Relaxed structures from a DFT study of an O vacancy near the interface of SiO2 on Si3N4

They can include metastable forms and reference structures, such as a clean host or a free molecule. Learned potentials proposed many of the starting structures, and made any amorphous part.

A periodic cell (H22N162O149Si194), relaxed in HSE06:
527
Lattice="11.3 11.3 0 -11.3 11.3 0 0.0291 0.0511 25.4063" pbc="T T T"
O -4.998 10.148 0.136
O 6.302 10.149 0.141
Si -4.43 8.63 0.241
Si 6.865 8.628 0.242
N 1.792 6.479 0.348
Si -8.085 9.727 0.305
Si 3.221 9.727 0.31
O -0.798 10.594 0.328
O 10.498 10.594 0.33
O -2.254 17.185 0.333
O -2.297 5.917 0.353
N -0.582 7.877 0.432
N 1.794 17.779 0.359
N -0.583 19.178 0.45
Si -1.664 2.263 0.701
Si -1.663 13.562 0.698
O 5.028 5.906 0.755
N -7.107 8.37 0.815
N 4.196 8.361 0.812
O 5.001 17.224 0.793
N 1.681 9.27 0.88
N 1.678 20.571 0.884
O -0.215 2.961 0.955
O -0.219 14.26 0.969
Si -5.135 16.087 1.044
Si 1.158 2.04 1.065
N -7.522 11.146 1.083
N 3.781 11.144 1.092
Si 1.15 13.335 1.077
Si 6.133 16.1 1.083
N -2.999 3.104 1.298
Si 3.493 3.846 1.32
Si -5.791 10.913 1.281
Si 5.512 10.913 1.289
N -3.003 14.399 1.292
Si 3.484 15.139 1.338
Si -1.291 6.623 1.406
Si -1.286 17.912 1.406
N -5.027 12.337 1.62
N 6.273 12.339 1.629
O -8.736 13.859 1.676
O 2.558 13.85 1.685
N -6.194 14.815 1.699
N 5.094 14.817 1.729
N -4.671 7.971 1.827
N 6.625 7.963 1.825
N -2.032 12.179 1.825
N 9.27 12.183 1.832
Si -0.676 11.134 1.886
Si 10.627 11.139 1.887
N -0.095 5.518 2.004
Si 1.528 6.141 1.969
N -0.09 16.814 2.012
Si 1.528 17.441 1.981
Si -3.523 12.9 2.077
Si 7.779 12.904 2.081
N 0.685 0.893 2.215
N 0.68 12.187 2.224
N 2.727 4.975 2.335
N 2.719 16.27 2.348
N -4.185 5.289 2.429
Si -6.265 8.423 2.375
Si 5.034 8.417 2.374
N -4.175 16.584 2.407
Si 1.306 9.198 2.576
Si 1.306 20.5 2.58
Si -5.778 13.463 2.713
Si 5.522 13.46 2.728
Si -3.263 3.9 2.808
N -6.096 10.062 2.798
N 5.206 10.055 2.803
Si -3.262 15.196 2.803
N -2.149 7.113 2.895
H -1.026 9.058 2.94
N -0.315 9.776 2.854
Si -7.544 11.027 2.879
Si 3.758 11.021 2.887
Si -3.906 18.221 2.944
N -2.151 18.405 2.89
H -1.025 20.366 2.941
N -0.313 21.083 2.858
Si -3.904 6.929 2.951
N 1.476 7.549 3.079
N 1.476 18.851 3.087
N -4.224 13.851 3.411
N 7.078 13.853 3.417
Si -0.318 4.623 3.456
H 3.619 6.891 3.467
N -8.914 10.191 3.512
N 2.385 10.187 3.514
Si -0.318 15.919 3.461
H 3.619 18.2 3.469
N -6.993 12.574 3.624
N 4.309 12.568 3.636
N 0.88 3.429 3.735
N -1.806 3.851 3.741
N -6.895 7.491 3.687
N 4.402 7.486 3.685
N 0.876 14.724 3.747
N -1.808 15.146 3.74
Si 0.712 1.698 3.828
Si 2.385 4.241 3.841
Si 0.708 12.993 3.835
Si 2.379 15.539 3.855
H -1.565 1.883 4.103
H -1.569 13.182 4.107
N -0.831 1.285 4.447
N -0.837 12.58 4.449
Si -1.647 6.719 4.53
Si -1.648 18.017 4.526
N -0.14 6 4.642
N -4.478 7.382 4.577
N 6.821 7.373 4.57
N -0.142 17.298 4.646
N 2.413 5.665 4.729
Si 1.343 6.918 4.723
N 2.41 16.965 4.738
Si 1.341 18.219 4.73
N -9.337 12.443 4.901
N 1.961 12.44 4.906
N 3.433 3.525 4.988
N 3.43 14.823 4.998
N -2.866 5.557 5.106
Si -9.406 10.719 5.099
Si 1.893 10.715 5.1
Si -7.772 13.162 5.1
Si 3.525 13.16 5.108
N -2.867 16.853 5.103
Si -6.059 7.205 5.157
Si 5.24 7.201 5.153
H -3.884 13.76 5.199
H 7.419 13.763 5.202
Si -2.271 4.025 5.458
Si -2.273 15.321 5.456
N 0.325 10.409 5.671
N 0.326 21.713 5.671
N -2.038 7.778 5.842
Si -1.02 11.604 5.778
Si 10.283 11.608 5.777
N -2.042 19.078 5.836
Si -3.518 6.849 5.917
Si -3.519 18.146 5.912
Si 3.307 4.986 5.956
N 4.867 5.661 6.015
N -3.238 14.009 5.957
N 8.063 14.014 5.96
Si 3.308 16.287 5.963
N 4.868 16.962 6.018
N 1.86 7.693 6.211
N -8.231 10.139 6.24
N 3.07 10.138 6.239
N 1.857 18.994 6.218
N -2.382 10.678 6.272
N 8.919 10.68 6.269
H -0.461 5.014 6.372
H -5.75 10.664 6.425
H 5.551 10.665 6.425
H -0.466 16.315 6.371
N 5.063 8.27 6.547
N -6.24 8.27 6.553
N -1.133 4.312 6.658
N -7.122 12.83 6.678
N 4.176 12.83 6.686
N -1.135 15.61 6.657
Si -7.947 8.52 6.8
Si 3.356 8.518 6.794
Si -2.01 9.081 6.89
Si -2.01 20.382 6.886
Si -7.023 11.128 6.969
Si 4.278 11.127 6.971
N -0.572 0.847 7.316
N -0.571 12.145 7.315
N 2.284 5.165 7.369
N -4.299 6.552 7.392
Si 0.352 10.633 7.377
N 2.286 16.465 7.376
Si -5.508 16.567 7.425
Si 5.792 16.569 7.429
N -4.299 17.851 7.387
Si 0.351 21.935 7.378
Si -3.832 13.785 7.548
Si 7.468 13.787 7.55
N -5.237 14.839 7.646
Si 1.835 6.787 7.74
N -3.611 9.157 7.732
N 7.692 9.159 7.73
Si -3.325 10.891 7.744
Si 7.979 10.893 7.744
N 6.062 14.84 7.651
Si 1.834 18.087 7.745
Si -4.976 8.131 7.848
Si 6.327 8.131 7.842
N -0.545 9.278 7.946
N -4.506 12.166 7.914
N 6.795 12.168 7.915
N -0.545 20.579 7.944
N -9.672 11.505 8.138
N 1.631 11.503 8.135
Si -6.623 13.843 8.083
Si 4.677 13.843 8.089
Si -1.047 3.794 8.245
Si -1.046 15.091 8.243
N 0.586 3.155 8.268
N 3.171 7.686 8.323
N 0.588 14.454 8.266
N 3.168 18.987 8.329
Si 0.53 1.492 8.408
Si 0.533 12.79 8.405
N -2.372 2.713 8.503
N -2.37 14.009 8.5
Si 1.958 4.06 8.626
Si 1.958 15.36 8.632
N -7.089 10.843 8.697
N 4.213 10.84 8.697
N 4.908 5.538 8.844
N 4.908 16.84 8.849
N 0.587 6.946 8.936
N -8.034 14.383 8.876
N 3.267 14.385 8.885
N 0.585 18.246 8.939
N -2.425 11.154 9.182
N 8.877 11.158 9.182
Si -5.64 11.668 9.232
Si 5.662 11.667 9.233
Si 0.238 8.598 9.294
Si 0.236 19.9 9.294
Si 4.304 7.011 9.435
Si -8.711 10.967 9.429
Si 2.591 10.965 9.427
Si 4.301 18.312 9.442
N -5.68 8.143 9.462
N 5.625 8.14 9.456
N -1.078 4.858 9.589
Si -1.888 12.749 9.57
Si 9.408 12.755 9.575
N -1.078 16.155 9.588
H -6.021 16.278 9.601
H 5.28 16.28 9.606
N -6.208 13.156 9.704
N 5.092 13.153 9.709
N 1.689 9.543 9.857
N 1.687 20.846 9.859
N -0.213 1.264 9.966
N -0.21 12.557 9.96
H -1.92 4.822 10.142
H -1.919 16.114 10.143
N 1.71 4.829 10.158
Si 0.249 5.739 10.2
N 1.709 16.129 10.162
Si 0.247 17.037 10.201
N -4.833 10.647 10.293
N 6.47 10.644 10.291
Si -7.739 13.593 10.41
Si 3.562 13.59 10.417
Si -3.248 11.179 10.673
Si 8.053 11.178 10.673
N -8.895 12.291 10.662
N 2.406 12.287 10.661
Si -5.427 9.136 10.84
Si 5.881 9.131 10.834
N -0.395 8.675 10.886
N -0.398 19.977 10.885
N 3.868 6.487 11.026
H -2.498 7.031 11.034
N -2.853 12.874 10.967
N 8.44 12.875 10.97
N 3.867 17.785 11.034
H -2.501 18.334 11.038
Si 2.928 5.019 11.344
Si 2.927 16.316 11.35
Si 0.648 0.856 11.366
Si 0.652 12.153 11.361
Si 1.174 9.206 11.455
Si 1.171 20.508 11.457
N -7.636 14.772 11.706
N 3.652 14.763 11.72
N -0.126 6.251 11.836
Si -1.327 7.532 11.764
N -0.131 17.549 11.837
Si -1.327 18.834 11.765
O -4.242 8.745 11.915
O 7.065 8.746 11.913
N -6.822 9.163 11.911
N 4.489 9.157 11.903
N -2.592 10.762 12.23
N 8.713 10.762 12.228
Si -7.537 7.633 12.315
Si 3.771 7.63 12.309
N -10.354 10.673 12.266
N 0.949 10.67 12.264
N 2.046 8.015 12.392
N 2.037 19.312 12.391
Si -2.215 12.476 12.481
Si 9.08 12.476 12.483
N -0.514 1.593 12.59
N -0.501 12.896 12.58
O 2.238 5.419 12.773
O 2.232 16.715 12.776
Si 1.159 6.618 12.928
O -5.702 16.03 12.938
Si 1.153 17.914 12.93
Si -3.856 9.938 12.996
Si 7.452 9.937 12.996
N -5.209 11.056 13.023
N 6.1 11.06 13.023
O 5.565 16.029 12.961
N -1.699 8.156 13.315
Si -6.682 10.235 13.309
Si 4.633 10.228 13.299
Si -6.783 14.829 13.252
Si 4.489 14.823 13.279
N -1.688 19.461 13.317
H -1.124 8.964 13.525
O -8.032 11.113 13.505
O 3.286 11.105 13.485
H -1.118 20.274 13.519
O -3.277 12.957 13.637
O -5.909 13.53 13.583
O 5.382 13.534 13.616
N 4.66 7.047 13.747
O 8.029 12.952 13.653
N -6.655 7.055 13.759
Si -9.593 10.743 13.785
Si 1.727 10.744 13.772
Si -5.309 5.959 13.923
O -3.86 6.747 13.889
Si -4.795 12.445 13.938
Si 6.504 12.447 13.948
Si -5.289 17.257 13.91
O -3.844 18.049 13.884
Si 0.112 1.877 14.132
Si 0.109 13.171 14.13
O 1.165 3.09 14.211
O 1.077 14.445 14.309
O 0.842 6.895 14.505
Si -2.899 7.934 14.514
O 0.842 18.183 14.51
Si -2.886 19.235 14.516
O 3.586 3.725 14.611
N -3.731 9.44 14.645
N 7.579 9.439 14.645
O -10.36 11.87 14.609
O 1.006 11.907 14.584
O 3.54 15.019 14.629
O 1.514 9.441 14.672
O 1.516 20.726 14.668
N 4.863 9.542 14.885
N -6.448 9.55 14.898
O -1.058 2.129 15.194
Si -6.786 7.926 15.247
Si 4.525 7.917 15.235
O -1.112 13.279 15.154
O -5.113 5.166 15.333
O -5.093 16.46 15.318
Si 2.235 3.29 15.426
Si 1.537 8.034 15.448
O -4.902 11.833 15.453
O 6.405 11.828 15.46
Si 2.199 14.608 15.484
Si 1.528 19.326 15.455
Si -5.01 10.197 15.627
Si 6.294 10.191 15.623
O 3.055 7.64 15.818
O 3.046 18.941 15.838
O -2.197 7.753 15.955
O -2.188 19.045 15.958
O -5.67 7.407 16.332
O 5.635 7.395 16.324
O -8.893 13.177 16.258
O 2.405 13.187 16.286
O 1.534 4.377 16.457
O 1.524 15.665 16.572
Si -4.975 5.977 16.719
Si -4.966 17.266 16.709
Si -1.061 1.983 16.796
O -0.8 5.802 16.839
Si -1.107 13.227 16.756
O 0.831 8.249 16.876
O -0.769 17.135 16.91
O 0.805 19.555 16.871
O -2.587 12.778 17.149
Si -2.007 6.794 17.238
O -5.136 9.983 17.243
O 6.152 9.971 17.235
O 8.748 12.862 17.173
O 0.081 0.96 17.278
O -3.483 6.104 17.34
O 0.075 12.279 17.296
O -3.479 17.399 17.34
Si -2.008 18.103 17.256
Si 0.212 4.671 17.395
Si -9.614 12.193 17.386
Si 1.679 12.204 17.405
O -0.833 14.669 17.37
O -0.714 3.368 17.508
O -9.342 10.569 17.511
O 1.96 10.585 17.498
Si 0.152 15.927 17.457
O -5.828 16.418 17.736
O 5.462 16.438 17.753
Si 1.22 9.253 18.101
Si 1.193 20.545 18.106
O -6.609 14.086 18.388
O 4.667 14.111 18.404
Si -3.332 13.075 18.539
Si -5.466 10.774 18.627
Si 5.83 10.781 18.609
Si 7.967 13.1 18.555
O -4.012 14.547 18.576
O 7.264 14.559 18.602
O -1.649 7.52 18.656
O -0.206 9.694 18.734
O -4.486 12.017 18.744
O 6.834 12.008 18.703
O -9.034 12.871 18.74
Si -5.488 15.205 18.732
Si 5.792 15.225 18.749
O -1.685 18.839 18.676
O -0.23 21.008 18.731
O -6.927 11.454 18.762
O 4.378 11.478 18.751
O 2.254 12.868 18.769
O 0.591 5.085 18.894
O 0.389 16.184 19.024
Si -7.469 12.937 19.139
O 2.1 8.401 19.191
Si 3.823 12.948 19.151
O 2.024 19.652 19.203
Si -1.323 8.849 19.548
Si -1.346 20.171 19.553
O -2.228 12.786 19.672
O 9.038 12.81 19.72
O -2.735 9.587 19.784
O 8.548 9.617 19.784
O -5.255 9.854 19.949
O 6.022 9.855 19.93
O 3.846 6.567 20.209
O -5.544 15.929 20.168
O 5.736 15.95 20.184
O 3.767 17.828 20.223
Si 0.743 4.969 20.494
Si 2.512 7.471 20.474
Si 2.418 18.711 20.488
Si 0.622 16.154 20.633
O 1.846 3.812 20.724
O -7.377 13.402 20.681
O 3.927 13.397 20.698
O 1.821 15.066 20.803
O 1.32 6.439 20.912
Si -3.916 9.871 20.87
Si 7.352 9.868 20.86
O 1.225 17.67 20.922
Si 4.85 5.613 21.074
O -0.693 8.752 21.053
Si 4.816 16.924 21.087
O -0.716 20.062 21.056
Si -2.288 12.318 21.219
O -0.641 4.549 21.283
Si 8.955 12.303 21.253
Si 3.138 3.243 21.51
O 7.645 11.348 21.505
O -3.598 11.358 21.495
Si 3.15 14.527 21.549
O -1.034 11.374 21.596
O 10.219 11.371 21.625
O 2.878 8.451 21.721
O 2.8 19.706 21.721
O -2.241 13.77 21.95
O -2.342 2.421 22.039
O 4.006 4.54 21.952
O 5.803 6.533 21.975
O -5.538 6.579 21.96
O -4.03 8.738 22.025
O 7.251 8.729 22.006
O 4.005 15.836 21.978
Si -0.453 9.966 22.133
Si -0.481 21.267 22.147
O 1.126 10.261 22.366
Si -1.137 14.927 22.35
O 1.098 21.562 22.38
Si -1.257 3.562 22.456
O -8.639 13.771 22.82
Si -4.504 7.419 22.867
Si 6.809 7.416 22.868
O 2.721 13.758 22.88
O -0.017 2.694 22.996
Si 2.19 9.203 22.965
O 0.037 13.995 22.96
Si 2.156 20.489 22.968
O -3.235 6.482 23.262
O -3.197 17.819 23.262
O -1.165 9.479 23.496
O -1.186 20.765 23.507
O -1.895 15.699 23.586
Si 1.404 2.952 23.68
O -1.969 4.346 23.684
O 1.448 4.63 23.745
Si 1.435 14.241 23.696
O 1.272 8.151 23.795
O 1.459 15.923 23.758
O 1.244 19.442 23.807
O 3.67 6.553 24.007
O 3.672 17.85 24.019
O -8.097 9.805 24.057
O 3.221 9.823 24.065
Si -2.975 5.373 24.428
N -5.191 7.79 24.393
N 6.111 7.795 24.385
Si -2.922 16.672 24.388
Si 2.535 5.513 24.581
Si 2.539 16.811 24.597
H -1.753 1.837 24.733
H -1.743 13.159 24.72
O 1.495 1.902 24.911
O 1.479 13.188 24.924
O -4.377 4.766 25.02
O -4.328 16.059 24.982
Si -6.593 7.168 25.141
Si 4.711 7.165 25.127
Si -1.34 9.278 25.085
Si -1.345 20.573 25.099
O 3.346 4.246 25.181
O 3.349 15.543 25.199
O -2.859 8.894 25.347
Si 1.074 7.997 25.386
O 8.44 8.885 25.368
Si 1.069 19.295 25.399
